Relaxed structures: SrB2PtO6

In SrB2PtO6, one B atom in 8 was replaced by Al, Zn or Ge. All runs used one cell of 40 atoms, in which the atoms and the lattice relaxed.

Al substituting for B in SrB2PtO6 (R-3), 1 in 8, relaxed in r2SCAN:
{"group": "R3", "cell": {"a": 9.756, "c": 16.966}, "sites": [["Al", "3a", 0, 0, 0.8066], ["B", "3a", 0, 0, 0.2396], ["B", "9b", 0.0006, 0.4997, 0.7717], ["B", "9b", 0.1618, 0.8223, 0.5575], ["O", "9b", 0.0176, 0.3125, 0.0949], ["O", "9b", 0.0219, 0.8261, 0.103], ["O", "9b", 0.0313, 0.6768, 0.5687], ["O", "9b", 0.0399, 0.8636, 0.7576], ["O", "9b", 0.0422, 0.1952, 0.5648], ["O", "9b", 0.1485, 0.0155, 0.2432], ["O", "9b", 0.1728, 0.4814, 0.5527], ["O", "9b", 0.1809, 0.7009, 0.1013], ["Pt", "3a", 0, 0, 0.5], ["Pt", "9b", 0.1699, 0.3426, 0.8324], ["Sr", "3a", 0, 0, 0.0064], ["Sr", "9b", 0.173, 0.3462, 0.3347]]}

Al substituting for B in SrB2PtO6 (R-3), 1 in 8, relaxed in PBEsol:
{"group": "R3", "cell": {"a": 9.742, "c": 16.858}, "sites": [["Al", "3a", 0, 0, 0.8068], ["B", "3a", 0, 0, 0.2393], ["B", "9b", 0.0005, 0.4998, 0.7722], ["B", "9b", 0.1616, 0.8228, 0.557], ["O", "9b", 0.0174, 0.3132, 0.0952], ["O", "9b", 0.0216, 0.8269, 0.1032], ["O", "9b", 0.0301, 0.6769, 0.5684], ["O", "9b", 0.0396, 0.8627, 0.7569], ["O", "9b", 0.0407, 0.1943, 0.5646], ["O", "9b", 0.1489, 0.0149, 0.2431], ["O", "9b", 0.1724, 0.4817, 0.5532], ["O", "9b", 0.1801, 0.6996, 0.1012], ["Pt", "3a", 0, 0, 0.4999], ["Pt", "9b", 0.1697, 0.3426, 0.8326], ["Sr", "3a", 0, 0, 0.0068], ["Sr", "9b", 0.1727, 0.3465, 0.3348]]}

Al substituting for B in SrB2PtO6 (R-3), 1 in 8, relaxed in HSE06:
{"group": "R3", "cell": {"a": 9.733, "c": 16.967}, "sites": [["Al", "3a", 0, 0, 0.8065], ["B", "3a", 0, 0, 0.2387], ["B", "9b", 0.0006, 0.499, 0.772], ["B", "9b", 0.1623, 0.8231, 0.5572], ["O", "9b", 0.016, 0.3107, 0.0953], ["O", "9b", 0.0216, 0.8246, 0.103], ["O", "9b", 0.0325, 0.677, 0.5683], ["O", "9b", 0.0383, 0.8618, 0.7585], ["O", "9b", 0.0424, 0.1939, 0.5647], ["O", "9b", 0.1492, 0.017, 0.2423], ["O", "9b", 0.1705, 0.4805, 0.5528], ["O", "9b", 0.1837, 0.7027, 0.1015], ["Pt", "3a", 0, 0, 0.5001], ["Pt", "9b", 0.1705, 0.3423, 0.8323], ["Sr", "3a", 0, 0, 0.007], ["Sr", "9b", 0.1719, 0.8274, 0.3347]]}

Zn substituting for B in SrB2PtO6 (R-3), 1 in 8, spin-polarized, relaxed in r2SCAN:
{"group": "R3", "cell": {"a": 9.82, "c": 16.817}, "sites": [["B", "3a", 0, 0, 0.2413], ["B", "9b", 0.0006, 0.5016, 0.7716], ["B", "9b", 0.1617, 0.8267, 0.5583], ["O", "9b", 0.0193, 0.3731, 0.764], ["O", "9b", 0.0223, 0.8274, 0.1037], ["O", "9b", 0.0327, 0.6794, 0.5675], ["O", "9b", 0.0411, 0.189, 0.5647], ["O", "9b", 0.0521, 0.8607, 0.7526], ["O", "9b", 0.149, 0.019, 0.2449], ["O", "9b", 0.1603, 0.4704, 0.5576], ["O", "9b", 0.1799, 0.7007, 0.0989], ["Pt", "3a", 0, 0, 0.4978], ["Pt", "9b", 0.1703, 0.3443, 0.8328], ["Sr", "3a", 0, 0, 0.0034], ["Sr", "9b", 0.1707, 0.3472, 0.3344], ["Zn", "3a", 0, 0, 0.8046]]}

Zn substituting for B in SrB2PtO6 (R-3), 1 in 8, spin-polarized, relaxed in PBEsol:
{"group": "R3", "cell": {"a": 9.809, "c": 16.694}, "sites": [["B", "3a", 0, 0, 0.2412], ["B", "9b", 0.0005, 0.5015, 0.7721], ["B", "9b", 0.1619, 0.8271, 0.5579], ["O", "9b", 0.0186, 0.3721, 0.7643], ["O", "9b", 0.0223, 0.8285, 0.1039], ["O", "9b", 0.0317, 0.6796, 0.5674], ["O", "9b", 0.0397, 0.1883, 0.5646], ["O", "9b", 0.0512, 0.8584, 0.7521], ["O", "9b", 0.1494, 0.0184, 0.2451], ["O", "9b", 0.1598, 0.4708, 0.558], ["O", "9b", 0.1794, 0.6998, 0.0988], ["Pt", "3a", 0, 0, 0.4977], ["Pt", "9b", 0.1704, 0.3445, 0.8331], ["Sr", "3a", 0, 0, 0.0031], ["Sr", "9b", 0.1706, 0.3471, 0.3345], ["Zn", "3a", 0, 0, 0.8025]]}

Zn substituting for B in SrB2PtO6 (R-3), 1 in 8, spin-polarized, relaxed in HSE06:
{"group": "R3", "cell": {"a": 9.792, "c": 16.851}, "sites": [["B", "3a", 0, 0, 0.2401], ["B", "9b", 0.0004, 0.501, 0.772], ["B", "9b", 0.162, 0.827, 0.5581], ["O", "9b", 0.0193, 0.3124, 0.0976], ["O", "9b", 0.0216, 0.8255, 0.1036], ["O", "9b", 0.0337, 0.6792, 0.567], ["O", "9b", 0.0415, 0.1883, 0.5646], ["O", "9b", 0.052, 0.8607, 0.7531], ["O", "9b", 0.1492, 0.0189, 0.2434], ["O", "9b", 0.1587, 0.4699, 0.5574], ["O", "9b", 0.1823, 0.7021, 0.0995], ["Pt", "3a", 0, 0, 0.4982], ["Pt", "9b", 0.1705, 0.3439, 0.8326], ["Sr", "3a", 0, 0, 0.0046], ["Sr", "9b", 0.1706, 0.3463, 0.3345], ["Zn", "3a", 0, 0, 0.8069]]}

Ge substituting for B in SrB2PtO6 (R-3), 1 in 8, spin-polarized, relaxed in r2SCAN:
{"group": "R3", "cell": {"a": 9.836, "c": 16.948}, "sites": [["B", "3a", 0, 0, 0.2364], ["B", "9b", 0.004, 0.5021, 0.77], ["B", "9b", 0.1638, 0.8205, 0.5602], ["Ge", "3a", 0, 0, 0.8073], ["O", "9b", 0.0154, 0.3064, 0.0928], ["O", "9b", 0.0208, 0.83, 0.1047], ["O", "9b", 0.0349, 0.6746, 0.5707], ["O", "9b", 0.0385, 0.8629, 0.7581], ["O", "9b", 0.0463, 0.2053, 0.5699], ["O", "9b", 0.1483, 0.0178, 0.241], ["O", "9b", 0.1754, 0.4869, 0.5516], ["O", "9b", 0.1778, 0.705, 0.0978], ["Pt", "3a", 0, 0, 0.5012], ["Pt", "9b", 0.1709, 0.3436, 0.8323], ["Sr", "3a", 0, 0, 0.0077], ["Sr", "9b", 0.1683, 0.3377, 0.3334]]}

Ge substituting for B in SrB2PtO6 (R-3), 1 in 8, spin-polarized, relaxed in PBEsol:
{"group": "R3", "cell": {"a": 9.82, "c": 16.833}, "sites": [["B", "3a", 0, 0, 0.2361], ["B", "9b", 0.0031, 0.5018, 0.7704], ["B", "9b", 0.1631, 0.8217, 0.5598], ["Ge", "3a", 0, 0, 0.8072], ["O", "9b", 0.0156, 0.3081, 0.0933], ["O", "9b", 0.0208, 0.83, 0.1043], ["O", "9b", 0.0336, 0.6751, 0.5705], ["O", "9b", 0.0386, 0.8619, 0.7573], ["O", "9b", 0.0443, 0.2022, 0.5693], ["O", "9b", 0.1485, 0.017, 0.241], ["O", "9b", 0.1732, 0.4852, 0.5527], ["O", "9b", 0.1778, 0.7033, 0.098], ["Pt", "3a", 0, 0, 0.501], ["Pt", "9b", 0.1707, 0.3436, 0.8325], ["Sr", "3a", 0, 0, 0.008], ["Sr", "9b", 0.168, 0.3377, 0.3334]]}
